Relaxed point defects in Sc11Nb3O24 (P1)

Each is one defect in a periodic cell, named by the atoms that it adds and removes. Nearby atoms may have rearranged, and its site needn't be the most stable one. Unless it was free, the lattice is the bulk crystal's, which may come from another functional.

V in place of one Sc atom (Nb9O72Sc32V, charge -1, atomic moments summing to 2.8 μB), loosely relaxed in r2SCAN:
114
Lattice="-5.4418 1.8751 7.3141 -7.893 5.6391 -7.2806 -10.2629 -7.5131 -0.0035" pbc="T T T"
Sc -10.851 3.135 -6.787
O -16.716 -0.476 -6.476
Sc -12.828 0.592 -5.963
O -9.075 3.828 -5.882
Sc -15.193 -1.708 -5.7
O -11.096 1.666 -5.292
Nb -7.424 2.984 -5.218
O -11.598 4.254 -5.177
Sc -17.72 0.112 -4.714
O -13.631 2.046 -4.559
O -13.637 -0.704 -4.549
Sc -9.816 5.302 -4.448
O -16.174 1.495 -4.321
O -8.319 1.497 -4.31
O -16.16 -1.106 -3.955
Sc -11.849 2.811 -3.658
O -7.695 4.038 -3.589
O -18.83 -0.962 -3.215
O -11.004 -0.944 -3.236
Sc -14.722 0.393 -3.21
Sc -6.889 0.363 -3.217
O -12.832 -3.249 -2.778
O -10.434 4.274 -2.761
O -18.271 1.633 -2.57
O -10.409 1.623 -2.578
Sc -16.844 -2.126 -2.352
Sc -8.984 -2.139 -2.354
O -15.28 -3.664 -2.259
O -5.124 1.057 -2.25
O -12.946 3.819 -2.214
Sc -11.228 -4.554 -2.094
O -13.006 1.089 -2.126
Sc -16.714 2.972 -2.064
Sc -8.859 2.986 -2.082
O -14.896 -1.173 -1.603
O -7.052 -1.179 -1.613
Nb -19.156 0.166 -1.572
Nb -11.307 0.202 -1.599
Nb -3.439 0.184 -1.613
O -7.659 1.423 -1.553
O -12.594 6.36 -1.614
O -15.514 1.446 -1.549
Nb -13.794 -2.716 -1.119
Nb -11.432 4.813 -1.002
O -9.747 -3.525 -0.947
O -17.468 -0.68 -0.935
O -9.639 -0.732 -0.942
O -15.225 3.986 -0.911
O -7.346 4.008 -0.947
V -13.827 2.533 -0.841
Sc -5.907 2.474 -0.839
O -20.104 -1.396 -0.7
O -12.298 -1.413 -0.725
O -4.435 -1.394 -0.729
O -12.312 -3.95 -0.363
O -9.873 3.514 -0.338
O -17.787 3.582 -0.324
Sc -15.68 0.044 -0.002
Sc -7.864 0.007 0
Sc -13.333 7.498 0.025
O -11.504 1.083 0.144
O -19.475 1.18 0.116
O -3.747 1.18 0.083
O -14.885 -3.66 0.273
O -7.014 -3.688 0.287
O -12.619 3.765 0.297
Sc -18.704 -2.545 0.505
Sc -10.825 -2.51 0.487
O -6.428 1.438 0.81
O -14.271 1.467 0.78
O -11.879 6.236 1.021
O -14.312 -1.181 1.114
O -6.434 -1.223 1.059
Sc -12.795 -5.06 1.318
Sc -10.381 2.437 1.326
O -11.347 -6.557 1.418
O -16.922 -1.858 1.424
O -9.047 -1.84 1.409
O -8.929 0.938 1.444
O -16.805 0.956 1.425
Sc -12.768 0.191 1.599
Sc -4.91 0.188 1.588
O -11.054 -3.985 1.984
O -8.66 3.519 2.018
Nb -15.252 -2.621 2.102
Nb -7.389 -2.616 2.108
O -19.425 -1.398 2.13
O -11.561 -1.391 2.119
Sc -15.298 2.003 2.574
Sc -7.423 1.99 2.588
O -13.586 -3.57 2.676
O -3.366 1.175 2.737
O -11.197 3.927 2.681
Sc -17.635 -0.337 2.823
Sc -9.789 -0.335 2.828
O -11.223 1.171 2.771
O -16.137 -4.143 3.001
O -5.905 0.747 3.322
O -13.763 0.771 3.346
Sc -11.825 -2.884 3.594
Sc -9.434 4.633 3.601
O -15.566 -1.587 3.734
O -7.713 -1.586 3.725
Sc -14.728 -5.311 4.109
O -8.575 0.924 4.079
O -10.42 -1.356 4.548
O -7.982 3.5 4.73
Sc -6.532 -0.27 4.961
O -12.951 -4.591 5.057
O -12.856 -1.794 5.068
O -15.493 -4.212 5.76
Nb -11.388 -0.836 6.215
O -7.244 1.159 6.388
Sc -13.73 -3.188 6.477

V in place of one Sc atom (Nb9O72Sc32V, charge +1, atomic moments summing to 0.9 μB), loosely relaxed in r2SCAN:
114
Lattice="-5.4418 1.8751 7.3141 -7.893 5.6391 -7.2806 -10.2629 -7.5131 -0.0035" pbc="T T T"
Sc -10.845 3.154 -6.788
O -16.713 -0.494 -6.476
Sc -12.827 0.599 -5.983
O -9.068 3.821 -5.884
Sc -15.186 -1.717 -5.707
O -11.114 1.685 -5.298
Nb -7.425 2.988 -5.201
O -11.59 4.253 -5.171
Sc -17.709 0.108 -4.711
O -13.625 -0.708 -4.568
Sc -9.913 0.19 -4.606
O -13.639 2.022 -4.545
Sc -9.813 5.304 -4.443
O -16.173 1.491 -4.294
O -8.319 1.504 -4.311
O -16.147 -1.113 -3.957
Sc -11.877 2.786 -3.675
O -7.738 4.039 -3.585
O -18.821 -0.976 -3.213
O -11.067 -0.933 -3.219
Sc -14.702 0.379 -3.233
Sc -6.885 0.369 -3.206
O -12.822 -3.272 -2.811
O -10.513 4.266 -2.724
O -18.278 1.621 -2.575
O -10.42 1.582 -2.636
Sc -8.955 -2.158 -2.361
Sc -16.859 -2.123 -2.364
O -15.288 -3.667 -2.283
O -5.127 1.046 -2.227
Sc -11.215 -4.574 -2.117
O -13.023 1.174 -2.05
Sc -16.754 2.957 -2.092
Sc -8.87 2.973 -2.081
O -12.965 3.784 -2.142
O -14.892 -1.172 -1.593
O -7.052 -1.183 -1.606
Nb -19.186 0.16 -1.586
Nb -3.447 0.191 -1.612
O -12.54 6.306 -1.609
Nb -11.299 0.177 -1.549
O -7.67 1.433 -1.546
O -15.477 1.464 -1.543
Nb -13.791 -2.736 -1.172
O -9.743 -3.529 -0.956
O -9.627 -0.713 -0.963
O -7.374 4.007 -0.959
Nb -11.471 4.777 -1.013
O -17.477 -0.669 -0.945
O -15.194 3.936 -0.91
V -13.943 2.474 -0.843
Sc -5.915 2.491 -0.833
O -20.141 -1.407 -0.729
O -12.316 -1.404 -0.722
O -4.438 -1.394 -0.717
O -12.309 -3.949 -0.384
O -17.765 3.58 -0.344
O -9.943 3.568 -0.328
Sc -15.735 -0.006 0.004
Sc -7.85 0.013 0.014
Sc -13.339 7.484 0.038
O -19.458 1.162 0.109
O -3.726 1.178 0.086
O -11.454 1.056 0.175
O -6.99 -3.696 0.29
O -14.88 -3.61 0.255
O -12.557 3.731 0.293
Sc -18.695 -2.525 0.5
Sc -10.831 -2.536 0.487
O -14.176 1.629 0.689
O -6.414 1.447 0.817
O -11.869 6.192 0.988
O -6.434 -1.212 1.099
O -14.346 -1.064 1.187
Sc -12.782 -5.066 1.305
O -11.34 -6.574 1.424
O -9.044 -1.85 1.394
O -16.9 -1.822 1.375
O -16.737 0.993 1.439
Sc -10.383 2.434 1.353
O -8.918 0.942 1.455
Sc -12.733 0.184 1.635
Sc -4.9 0.19 1.591
O -11.051 -3.992 1.978
O -8.656 3.524 1.991
Nb -15.24 -2.595 2.093
Nb -7.398 -2.624 2.095
O -19.411 -1.396 2.115
O -11.558 -1.392 2.115
Sc -7.413 2.007 2.597
O -13.589 -3.562 2.655
O -3.352 1.18 2.738
O -11.203 3.92 2.703
Sc -17.615 -0.337 2.805
Sc -9.764 -0.34 2.83
O -11.211 1.164 2.797
O -16.139 -4.103 3.006
O -13.785 0.8 3.335
O -5.881 0.768 3.346
Sc -11.83 -2.893 3.589
Sc -9.425 4.632 3.58
O -15.572 -1.571 3.727
O -7.724 -1.599 3.731
Sc -14.718 -5.279 4.082
O -8.543 0.906 4.091
O -10.42 -1.365 4.539
O -7.983 3.483 4.716
Sc -6.58 -0.251 4.938
O -12.95 -4.582 5.044
O -12.855 -1.8 5.065
O -15.49 -4.243 5.761
Nb -11.379 -0.839 6.207
O -7.244 1.117 6.394
Sc -13.736 -3.189 6.485

Mn in place of one Sc atom (MnNb9O72Sc32, charge +4), loosely relaxed in r2SCAN:
114
Lattice="-5.4418 1.8751 7.3141 -7.893 5.6391 -7.2806 -10.2629 -7.5131 -0.0035" pbc="T T T"
Sc -10.852 3.212 -6.798
O -16.706 -0.537 -6.492
Sc -12.833 0.63 -6.003
O -9.066 3.79 -5.901
Sc -15.169 -1.735 -5.746
O -11.123 1.737 -5.301
O -11.57 4.289 -5.208
Nb -7.454 2.991 -5.148
Sc -17.706 0.089 -4.737
O -13.631 -0.695 -4.598
Sc -9.995 0.25 -4.468
Sc -9.8 5.337 -4.453
O -13.633 1.989 -4.438
O -16.188 1.501 -4.223
O -8.389 1.557 -4.199
O -16.135 -1.122 -3.979
Sc -11.88 2.868 -3.745
O -7.755 4.067 -3.602
Sc -14.76 0.327 -3.259
O -18.813 -0.975 -3.234
O -11.164 -0.906 -3.171
Sc -6.897 0.358 -3.198
O -12.834 -3.279 -2.827
O -10.538 4.298 -2.733
O -18.295 1.597 -2.598
O -10.574 1.582 -2.6
Sc -8.88 -2.223 -2.369
Sc -16.876 -2.125 -2.385
O -15.303 -3.658 -2.298
O -5.136 1.048 -2.237
Sc -16.768 2.86 -2.195
Sc -11.215 -4.564 -2.138
Sc -8.904 2.944 -2.084
O -12.999 3.791 -2.102
O -13.129 1.418 -1.726
O -12.54 6.306 -1.658
O -7.034 -1.217 -1.588
O -14.879 -1.15 -1.612
Nb -19.215 0.153 -1.604
Nb -3.464 0.21 -1.633
O -7.693 1.417 -1.533
O -15.454 1.467 -1.463
Nb -11.176 0.079 -1.436
Nb -13.806 -2.742 -1.195
O -9.723 -3.539 -0.96
O -17.498 -0.701 -0.979
O -7.416 3.995 -0.993
Nb -11.461 4.816 -1.018
O -9.568 -0.742 -0.941
Sc -5.937 2.516 -0.852
O -15.1 3.808 -0.891
Mn -13.933 2.544 -0.795
O -20.145 -1.405 -0.726
O -12.315 -1.384 -0.722
O -4.469 -1.38 -0.707
O -12.313 -3.922 -0.398
O -17.658 3.572 -0.389
O -10.002 3.559 -0.32
Sc -15.837 -0.119 0.039
Sc -7.771 0.019 0.044
Sc -13.351 7.46 0
O -19.428 1.151 0.087
O -3.699 1.18 0.059
O -14.899 -3.585 0.235
O -11.451 1.01 0.234
O -12.658 3.661 0.214
O -6.877 -3.719 0.323
Sc -10.821 -2.595 0.506
Sc -18.691 -2.524 0.491
O -14.081 1.821 0.678
O -6.394 1.469 0.805
O -11.878 6.09 0.923
O -6.418 -1.184 1.203
O -14.338 -1.023 1.171
Sc -12.77 -5.073 1.276
O -16.877 -1.75 1.324
O -11.333 -6.59 1.391
O -9.018 -1.9 1.392
Sc -10.359 2.4 1.372
O -8.894 0.924 1.453
O -16.669 1.046 1.459
Sc -4.883 0.237 1.574
Sc -12.697 0.142 1.695
O -11.05 -4.018 1.97
O -8.663 3.529 1.981
Nb -15.224 -2.58 2.089
Nb -7.373 -2.636 2.087
O -19.405 -1.402 2.104
O -11.535 -1.42 2.116
O -13.591 -3.551 2.629
Sc -7.413 2.034 2.588
O -3.343 1.2 2.723
O -11.245 3.879 2.666
Sc -9.728 -0.359 2.83
Sc -17.623 -0.325 2.809
O -11.191 1.135 2.836
O -16.153 -4.056 2.992
O -13.821 0.834 3.333
O -5.871 0.809 3.329
Sc -11.834 -2.917 3.579
Sc -9.433 4.639 3.564
O -7.717 -1.618 3.749
O -15.57 -1.54 3.714
Sc -14.714 -5.25 4.062
O -8.507 0.895 4.086
O -10.402 -1.398 4.515
O -7.983 3.473 4.699
Sc -6.625 -0.192 4.851
O -12.956 -4.58 5.029
O -12.834 -1.825 5.07
O -15.5 -4.244 5.75
Nb -11.316 -0.868 6.174
O -7.287 1.021 6.401
Sc -13.734 -3.205 6.489

Mn in place of one Sc atom (MnNb9O72Sc32, charge +2, atomic moments summing to 2 μB), loosely relaxed in r2SCAN:
114
Lattice="-5.4418 1.8751 7.3141 -7.893 5.6391 -7.2806 -10.2629 -7.5131 -0.0035" pbc="T T T"
Sc -10.921 3.058 -6.766
O -16.658 -0.422 -6.512
Mn -12.8 0.476 -5.966
O -9.124 3.732 -5.868
Sc -15.173 -1.713 -5.735
O -11.21 1.551 -5.285
Nb -7.431 3.031 -5.194
O -11.615 4.198 -5.13
O -13.586 1.82 -4.926
Sc -17.668 0.124 -4.752
O -13.549 -0.659 -4.609
Sc -9.834 5.243 -4.486
O -16.13 1.491 -4.272
O -8.317 1.5 -4.314
O -16.13 -1.135 -3.979
Sc -11.919 2.695 -3.657
O -7.757 4.071 -3.568
O -18.857 -0.951 -3.217
O -10.953 -0.955 -3.244
Sc -14.73 0.336 -3.211
Sc -6.87 0.389 -3.217
O -12.849 -3.221 -2.747
O -10.447 4.304 -2.721
O -18.258 1.612 -2.571
O -10.408 1.639 -2.606
Sc -9 -2.111 -2.366
Sc -16.815 -2.163 -2.347
O -12.963 1.123 -2.34
O -15.271 -3.669 -2.212
O -5.117 1.022 -2.209
O -12.889 3.85 -2.203
Sc -11.275 -4.528 -2.101
Sc -16.673 2.908 -2.063
Sc -8.846 2.988 -2.061
Nb -19.146 0.129 -1.672
O -14.936 -1.179 -1.608
O -7.047 -1.172 -1.584
Nb -11.289 0.19 -1.598
Nb -3.421 0.167 -1.59
O -12.492 6.357 -1.578
O -15.485 1.382 -1.539
O -7.661 1.434 -1.543
Nb -11.412 4.823 -1.07
O -9.81 -3.471 -0.976
Nb -13.827 -2.707 -1.047
O -17.511 -0.694 -0.921
O -9.647 -0.657 -0.923
O -15.266 3.968 -0.898
O -7.346 4.014 -0.932
O -12.282 -1.379 -0.766
Sc -13.756 2.446 -0.798
Sc -5.906 2.454 -0.811
O -4.416 -1.472 -0.722
O -20.148 -1.303 -0.605
O -12.338 -3.931 -0.332
O -9.904 3.629 -0.327
O -17.876 3.465 -0.181
Sc -15.728 -0.043 0.016
Sc -7.844 0.043 0.023
O -3.719 1.115 0.12
O -11.674 1.208 0.062
O -7.186 -3.556 0.176
O -14.898 -3.719 0.31
O -19.294 1.364 0.255
O -12.479 3.84 0.308
Sc -18.659 -2.482 0.521
Sc -10.867 -2.513 0.489
O -6.427 1.426 0.843
O -14.345 1.388 0.851
O -14.241 -1.291 0.99
O -6.435 -1.194 1.147
O -11.93 6.323 1.118
Sc -12.782 -5.093 1.337
Sc -10.421 2.493 1.324
O -11.31 -6.585 1.436
O -9.065 -1.829 1.423
O -16.848 -1.717 1.393
O -8.969 0.966 1.434
O -16.915 1.059 1.369
Sc -12.788 0.181 1.607
Sc -4.914 0.177 1.651
O -11.041 -3.995 1.98
Nb -7.444 -2.625 2.022
O -8.668 3.547 2.007
Nb -15.224 -2.642 2.119
O -11.556 -1.382 2.122
O -19.392 -1.368 2.155
Sc -15.272 2.014 2.624
Sc -7.447 1.997 2.603
O -13.585 -3.602 2.737
O -11.24 1.187 2.731
O -11.214 3.938 2.735
Sc -9.82 -0.287 2.842
O -3.34 1.156 2.77
O -16.161 -4.124 2.947
Sc -17.609 -0.357 2.864
O -13.74 0.771 3.358
O -5.883 0.8 3.388
Sc -11.797 -2.863 3.589
Sc -9.431 4.642 3.612
O -7.578 -1.694 3.738
O -15.573 -1.587 3.721
Sc -14.716 -5.271 4.09
O -8.554 0.866 4.096
O -10.376 -1.399 4.572
O -7.99 3.48 4.72
O -12.874 -1.769 4.991
Sc -6.577 -0.276 4.963
O -12.932 -4.577 5.172
O -15.51 -4.19 5.728
Nb -11.401 -0.835 6.188
Sc -13.805 -3.09 6.427
O -7.197 1.174 6.375
Sc -15.683 -5.603 7.282

Mn in place of one Sc atom (MnNb9O72Sc32, atomic moments summing to 3.9 μB), loosely relaxed in r2SCAN:
114
Lattice="-5.4418 1.8751 7.3141 -7.893 5.6391 -7.2806 -10.2629 -7.5131 -0.0035" pbc="T T T"
Sc -10.83 3.131 -6.816
O -16.731 -0.451 -6.46
Sc -12.838 0.595 -5.996
O -9.049 3.86 -5.932
Sc -15.203 -1.687 -5.692
O -11.079 1.668 -5.325
Nb -7.408 3.022 -5.186
O -11.571 4.25 -5.191
Sc -17.728 0.129 -4.71
O -13.659 -0.684 -4.567
O -13.617 2.072 -4.599
Sc -9.824 5.321 -4.474
O -16.181 1.532 -4.283
O -8.311 1.502 -4.327
O -16.181 -1.094 -3.936
Sc -11.839 2.768 -3.707
O -7.722 4.045 -3.559
O -11.009 -0.96 -3.236
O -18.873 -0.95 -3.231
Sc -14.747 0.37 -3.206
Sc -6.883 0.366 -3.213
O -12.839 -3.231 -2.75
O -10.423 4.266 -2.761
O -18.271 1.622 -2.569
O -10.392 1.616 -2.594
Sc -8.956 -2.157 -2.339
Sc -16.837 -2.139 -2.334
O -12.971 1.052 -2.254
O -15.277 -3.666 -2.218
O -5.127 1.062 -2.224
O -12.866 3.862 -2.243
Sc -11.236 -4.54 -2.06
Sc -16.693 2.953 -2.114
Sc -8.83 2.966 -2.064
O -14.91 -1.171 -1.598
O -7.033 -1.194 -1.593
Nb -19.171 0.175 -1.591
Nb -11.288 0.175 -1.611
Nb -3.435 0.174 -1.63
O -15.493 1.445 -1.534
O -7.651 1.413 -1.531
O -12.376 6.385 -1.535
Nb -13.808 -2.703 -1.079
Nb -11.393 4.809 -1.096
O -15.163 4.057 -1.007
O -9.736 -3.522 -0.929
O -17.49 -0.694 -0.935
O -9.636 -0.707 -0.941
O -7.341 3.993 -0.923
Sc -13.703 2.444 -0.822
Sc -5.894 2.45 -0.795
O -20.103 -1.415 -0.688
O -12.28 -1.397 -0.718
O -4.411 -1.426 -0.728
O -17.731 3.554 -0.365
O -12.312 -3.936 -0.343
O -9.899 3.571 -0.342
Sc -15.727 0.015 0.025
Sc -7.858 0 0.028
Sc -13.352 7.477 0.045
O -3.752 1.118 0.106
O -19.493 1.183 0.099
O -11.649 1.189 0.071
O -14.861 -3.712 0.306
O -6.969 -3.676 0.282
O -12.469 3.837 0.299
Sc -18.679 -2.523 0.52
Sc -10.821 -2.519 0.499
O -14.304 1.442 0.832
O -6.428 1.429 0.881
O -14.312 -1.232 1.06
O -6.427 -1.191 1.104
O -11.891 6.302 1.123
Sc -12.84 -5.05 1.317
Sc -10.429 2.474 1.32
O -11.377 -6.549 1.4
O -16.912 -1.824 1.434
O -9.031 -1.818 1.393
O -16.827 0.963 1.436
O -8.977 0.966 1.399
Sc -12.801 0.183 1.6
Sc -4.928 0.18 1.657
O -11.067 -3.984 1.987
O -8.675 3.528 2.019
Nb -15.257 -2.638 2.128
Nb -7.373 -2.602 2.104
O -19.427 -1.385 2.142
O -11.57 -1.386 2.105
Sc -15.306 2.002 2.6
Sc -7.472 1.994 2.63
O -13.584 -3.557 2.692
O -11.277 1.186 2.712
O -11.201 3.946 2.72
Sc -17.667 -0.322 2.833
Sc -9.825 -0.313 2.788
O -3.409 1.178 2.758
O -16.131 -4.19 2.962
O -13.77 0.764 3.368
O -5.979 0.695 3.522
Sc -11.824 -2.879 3.585
Sc -9.426 4.65 3.616
O -7.681 -1.543 3.724
O -15.55 -1.616 3.758
O -8.773 1.01 4.016
Sc -14.751 -5.317 4.156
O -10.408 -1.377 4.511
O -7.968 3.502 4.729
Mn -6.586 -0.377 4.964
O -12.96 -4.596 5.057
O -12.849 -1.805 5.065
O -15.506 -4.217 5.775
Nb -11.35 -0.855 6.181
O -7.178 1.098 6.221
Sc -13.724 -3.193 6.489

Mn in place of one Sc atom (MnNb9O72Sc32, charge -2, atomic moments summing to 3.8 μB), loosely relaxed in r2SCAN:
114
Lattice="-5.4418 1.8751 7.3141 -7.893 5.6391 -7.2806 -10.2629 -7.5131 -0.0035" pbc="T T T"
Sc -10.827 3.118 -6.811
O -16.73 -0.469 -6.486
Sc -12.84 0.599 -5.98
O -9.054 3.844 -5.892
Sc -15.201 -1.702 -5.71
O -11.076 1.659 -5.298
Nb -7.407 3.007 -5.182
O -11.576 4.255 -5.172
Sc -17.728 0.112 -4.732
O -13.669 -0.69 -4.569
O -13.61 2.095 -4.592
Sc -9.824 5.32 -4.472
O -16.169 1.476 -4.343
O -8.305 1.485 -4.337
O -16.198 -1.129 -3.967
Sc -11.824 2.775 -3.695
O -7.707 4.037 -3.553
O -18.873 -0.938 -3.239
O -11.012 -0.937 -3.248
Sc -14.765 0.346 -3.2
Sc -6.878 0.349 -3.195
O -12.821 -3.215 -2.752
O -10.4 4.3 -2.746
O -18.254 1.637 -2.551
O -10.392 1.639 -2.573
Sc -16.81 -2.155 -2.329
Sc -8.945 -2.155 -2.347
O -15.288 -3.671 -2.219
O -12.987 1.033 -2.248
O -5.127 1.072 -2.245
O -12.796 3.803 -2.185
Sc -11.248 -4.53 -2.072
Sc -8.83 2.983 -2.052
Sc -16.708 3.004 -2.045
O -14.953 -1.154 -1.627
O -7.085 -1.166 -1.637
Nb -19.164 0.181 -1.598
Nb -11.297 0.182 -1.607
Nb -3.408 0.161 -1.61
O -15.521 1.431 -1.554
O -12.408 6.367 -1.574
O -7.659 1.422 -1.546
Nb -11.408 4.806 -1.062
Nb -13.805 -2.676 -1.034
Nb -5.937 -2.685 -1.047
O -9.633 -0.702 -0.96
O -9.74 -3.519 -0.934
O -17.499 -0.704 -0.938
O -15.187 3.98 -0.906
O -7.345 3.995 -0.914
Sc -5.862 2.436 -0.811
Sc -13.75 2.458 -0.821
O -20.103 -1.404 -0.686
O -12.248 -1.385 -0.698
O -4.381 -1.403 -0.715
O -12.281 -3.96 -0.341
O -17.743 3.554 -0.321
O -9.905 3.574 -0.326
Sc -15.734 0.007 0.005
Sc -7.868 -0.008 0.007
Sc -13.341 7.496 0.026
O -19.484 1.177 0.102
O -11.625 1.186 0.085
O -3.806 1.188 0.092
O -14.903 -3.706 0.324
O -7.034 -3.709 0.302
O -12.477 3.813 0.333
Sc -18.674 -2.52 0.527
Sc -10.821 -2.527 0.506
O -14.302 1.414 0.821
O -6.458 1.406 0.836
O -6.417 -1.25 1.017
O -14.296 -1.25 1.013
O -11.889 6.272 1.071
Sc -12.83 -5.046 1.308
Sc -10.418 2.466 1.337
O -11.366 -6.548 1.395
O -16.909 -1.802 1.429
O -9.041 -1.807 1.38
O -16.831 0.965 1.428
O -8.978 0.956 1.407
Sc -12.784 0.172 1.59
Sc -4.933 0.183 1.619
O -11.062 -3.982 2.009
O -8.669 3.53 2.019
Nb -15.252 -2.635 2.118
Nb -7.393 -2.613 2.115
O -19.43 -1.388 2.142
O -11.564 -1.39 2.121
Sc -15.305 1.984 2.581
Sc -7.454 1.977 2.599
O -13.582 -3.546 2.697
O -11.267 1.178 2.725
O -3.379 1.183 2.737
O -11.189 3.955 2.716
Sc -17.668 -0.328 2.844
Sc -9.805 -0.335 2.826
O -16.15 -4.153 2.951
O -13.778 0.743 3.334
O -5.912 0.759 3.377
Sc -11.809 -2.856 3.626
O -15.548 -1.597 3.743
O -7.751 -1.579 3.702
Sc -9.419 4.644 3.654
O -8.719 1.009 4.025
Sc -14.758 -5.315 4.108
O -10.414 -1.35 4.548
O -7.967 3.515 4.738
Mn -6.529 -0.34 4.944
O -12.952 -4.603 5.047
O -12.874 -1.805 5.068
O -15.494 -4.218 5.743
O -7.212 1.207 6.352
Sc -13.724 -3.18 6.467

Mn in place of one Sc atom (MnNb9O72Sc32, charge -1, atomic moments summing to 4.8 μB), loosely relaxed in r2SCAN:
114
Lattice="-5.4418 1.8751 7.3141 -7.893 5.6391 -7.2806 -10.2629 -7.5131 -0.0035" pbc="T T T"
Sc -10.823 3.137 -6.821
O -16.726 -0.466 -6.479
Sc -12.838 0.6 -5.975
O -9.049 3.847 -5.897
Sc -15.196 -1.698 -5.701
O -11.078 1.663 -5.314
Nb -7.406 3.014 -5.187
O -11.574 4.262 -5.184
Sc -17.725 0.117 -4.725
O -13.659 -0.692 -4.564
O -13.617 2.082 -4.584
Sc -9.822 5.325 -4.475
O -16.171 1.483 -4.345
O -8.309 1.497 -4.325
O -16.182 -1.117 -3.948
Sc -11.821 2.784 -3.715
O -7.697 4.036 -3.552
O -11.003 -0.951 -3.242
O -18.862 -0.948 -3.234
Sc -14.758 0.364 -3.212
Sc -6.869 0.373 -3.21
O -10.397 4.286 -2.76
O -12.834 -3.22 -2.748
O -18.261 1.631 -2.561
O -10.396 1.629 -2.583
Sc -16.83 -2.147 -2.333
Sc -8.97 -2.146 -2.348
O -15.266 -3.659 -2.219
O -12.991 1.016 -2.236
O -5.127 1.084 -2.245
O -12.8 3.789 -2.195
Sc -11.243 -4.54 -2.07
Sc -8.823 2.972 -2.061
Sc -16.701 2.987 -2.045
O -14.91 -1.171 -1.606
O -7.05 -1.182 -1.61
Nb -19.168 0.176 -1.595
Nb -11.3 0.19 -1.613
Nb -3.416 0.164 -1.612
O -12.417 6.357 -1.558
O -15.521 1.421 -1.549
O -7.657 1.411 -1.541
Nb -13.806 -2.694 -1.069
Nb -11.403 4.791 -1.084
O -9.641 -0.712 -0.951
O -9.746 -3.525 -0.937
O -17.489 -0.7 -0.94
O -15.196 3.973 -0.907
O -7.336 3.992 -0.919
Sc -5.867 2.431 -0.804
Sc -13.749 2.458 -0.813
O -20.105 -1.409 -0.693
O -12.271 -1.399 -0.714
O -4.419 -1.407 -0.734
O -12.313 -3.935 -0.345
O -17.774 3.583 -0.326
O -9.898 3.567 -0.337
Sc -15.73 0.005 0.023
Sc -7.873 -0.005 0.021
Sc -13.344 7.487 0.038
O -19.478 1.177 0.103
O -11.623 1.175 0.086
O -3.812 1.192 0.091
O -14.875 -3.691 0.302
O -7.007 -3.694 0.278
O -12.469 3.818 0.327
Sc -18.675 -2.523 0.52
Sc -10.816 -2.514 0.499
O -14.3 1.417 0.832
O -6.459 1.417 0.842
O -14.292 -1.241 1.034
O -6.422 -1.231 1.051
O -11.887 6.29 1.104
Sc -12.834 -5.052 1.31
Sc -10.421 2.466 1.328
O -11.366 -6.544 1.397
O -16.902 -1.801 1.421
O -9.036 -1.807 1.374
O -16.827 0.967 1.431
O -8.977 0.956 1.412
Sc -12.784 0.177 1.603
Sc -4.935 0.193 1.629
O -11.062 -3.983 1.991
O -8.669 3.53 2.014
Nb -15.251 -2.629 2.123
Nb -7.391 -2.599 2.125
O -19.422 -1.389 2.143
O -11.561 -1.392 2.118
Sc -15.301 1.996 2.591
Sc -7.453 1.981 2.608
O -13.584 -3.552 2.69
O -11.262 1.177 2.727
O -3.377 1.185 2.743
O -11.194 3.94 2.718
Sc -17.662 -0.324 2.835
Sc -9.802 -0.329 2.817
O -16.146 -4.15 2.953
O -13.767 0.756 3.357
O -5.915 0.764 3.388
Sc -11.815 -2.877 3.599
Sc -9.425 4.63 3.63
O -15.556 -1.601 3.749
O -7.767 -1.578 3.71
O -8.724 1.007 4.029
Sc -14.759 -5.321 4.117
O -10.43 -1.363 4.546
O -7.971 3.513 4.734
Mn -6.532 -0.34 4.95
O -12.955 -4.598 5.051
O -12.861 -1.797 5.066
O -15.503 -4.222 5.753
Nb -11.385 -0.835 6.219
O -7.238 1.201 6.37
Sc -13.732 -3.191 6.474
